Relaxed crystal structures

Pt5Cu3 (R-3m), relaxed in r2SCAN:
{"group": "R-3m", "cell": {"a": 5.436, "c": 13.189}, "sites": [["Pt", "3a", 0, 0, 0], ["Pt", "3b", 0, 0, 0.5], ["Pt", "9d", 0.5, 0, 0.5], ["Cu", "9e", 0.5, 0, 0]]}
